Relaxed crystal structures

MgCd (Pmma), relaxed in r2SCAN+rVV10:
{"group": "Pmma", "cell": {"a": 4.931, "b": 3.194, "c": 5.226}, "sites": [["Mg", "2e", 0.25, 0, 0.1825], ["Cd", "2f", 0.25, 0.5, 0.679]]}

MgAl (P4/mmm), relaxed in r2SCAN+rVV10:
{"group": "P4/mmm", "cell": {"a": 2.975, "c": 4.243}, "sites": [["Mg", "1a", 0, 0, 0], ["Al", "1d", 0.5, 0.5, 0.5]]}

MgTc (P4/nmm), relaxed in r2SCAN+rVV10:
{"group": "P4/nmm", "origin": 2, "cell": {"a": 3.052, "c": 7.121}, "sites": [["Mg", "2c", 0.25, 0.25, 0.1529], ["Tc", "2c", 0.25, 0.25, 0.5939]]}

MgTc (Pm-3m), relaxed in r2SCAN+rVV10:
{"group": "Pm-3m", "cell": {"a": 3.199}, "sites": [["Mg", "1a", 0, 0, 0], ["Tc", "1b", 0.5, 0.5, 0.5]]}

MgTc (Pm-3m), relaxed in LDA:
{"group": "Pm-3m", "cell": {"a": 3.104}, "sites": [["Mg", "1a", 0, 0, 0], ["Tc", "1b", 0.5, 0.5, 0.5]]}
